Relaxed crystal structures

Al4SiC4 (P63mc), relaxed in HSE06:
{"group": "P6_3mc", "cell": {"a": 3.27, "c": 21.666}, "sites": [["Al", "2a", 0, 0, 0], ["Al", "2b", "1/3", "2/3", 0.085], ["Al", "2b", "1/3", "2/3", 0.3034], ["Al", "2b", "1/3", "2/3", 0.8955], ["Si", "2a", 0, 0, 0.1859], ["C", "2a", 0, 0, 0.1001], ["C", "2a", 0, 0, 0.3487], ["C", "2b", "1/3", "2/3", 0.2131], ["C", "2b", "1/3", "2/3", 0.9835]]}

Al4SiC4 (Pnma), relaxed in HSE06:
{"group": "Pnma", "cell": {"a": 21.639, "b": 3.258, "c": 5.682}, "sites": [["C", "4c", 0.0014, 0.25, 0.2486], ["Al", "4c", 0.0445, 0.25, 0.5888], ["C", "4c", 0.1338, 0.25, 0.5963], ["Al", "4c", 0.1565, 0.25, 0.2538], ["C", "4c", 0.2536, 0.25, 0.2478], ["Al", "4c", 0.2567, 0.25, 0.5814], ["Si", "4c", 0.3414, 0.25, 0.2487], ["C", "4c", 0.3629, 0.25, 0.5696], ["Al", "4c", 0.4523, 0.25, 0.5789]]}

Al4C3 (R-3m), relaxed in r2SCAN:
{"group": "R-3m", "cell": {"a": 3.337, "c": 24.95}, "sites": [["Al", "6c", 0, 0, 0.1301], ["Al", "6c", 0, 0, 0.2935], ["C", "3a", 0, 0, 0], ["C", "6c", 0, 0, 0.2168]]}

Hf6PtC4 (Cmcm), relaxed in HSE06:
{"group": "Cmcm", "cell": {"a": 3.329, "b": 11.047, "c": 17.471}, "sites": [["Hf", "4a", 0, 0, 0], ["Hf", "4c", 0, 0.1539, 0.25], ["Hf", "8f", 0, 0.2762, 0.5783], ["Hf", "8f", 0, 0.4589, 0.1509], ["Pt", "4c", 0, 0.8371, 0.25], ["C", "8f", 0, 0.0901, 0.1212], ["C", "8f", 0, 0.3613, 0.0394]]}

Hf6PtC4 (C2/m), relaxed in HSE06:
{"group": "C2/m", "cell": {"a": 17.773, "b": 3.332, "c": 11.504, "beta": 96.27}, "sites": [["Hf", "2a", 0, 0, 0], ["Hf", "2c", 0, 0, 0.5], ["Hf", "4i", 0.4987, 0, 0.7485], ["Hf", "4i", 0.1429, 0, 0.857], ["Hf", "4i", 0.6453, 0, 0.608], ["Hf", "4i", 0.145, 0, 0.3627], ["Hf", "4i", 0.6421, 0, 0.103], ["Pt", "4i", 0.7517, 0, 0.7965], ["C", "4i", 0.5763, 0, 0.9283], ["C", "4i", 0.0787, 0, 0.6788], ["C", "4i", 0.5793, 0, 0.4301], ["C", "4i", 0.0775, 0, 0.1822]]}

Sc4C3 (I-43d), relaxed in HSE06:
{"group": "I-43d", "cell": {"a": 7.196}, "sites": [["Sc", "16c", 0.0485, 0.0485, 0.0485], ["C", "12a", 0.375, 0, 0.25]]}

Cs2PtC2 (P-3m1), relaxed in HSE06:
{"group": "P-3m1", "cell": {"a": 5.716, "c": 5.225}, "sites": [["Cs", "2d", "1/3", "2/3", 0.2737], ["Pt", "1a", 0, 0, 0], ["C", "2c", 0, 0, 0.3794]]}
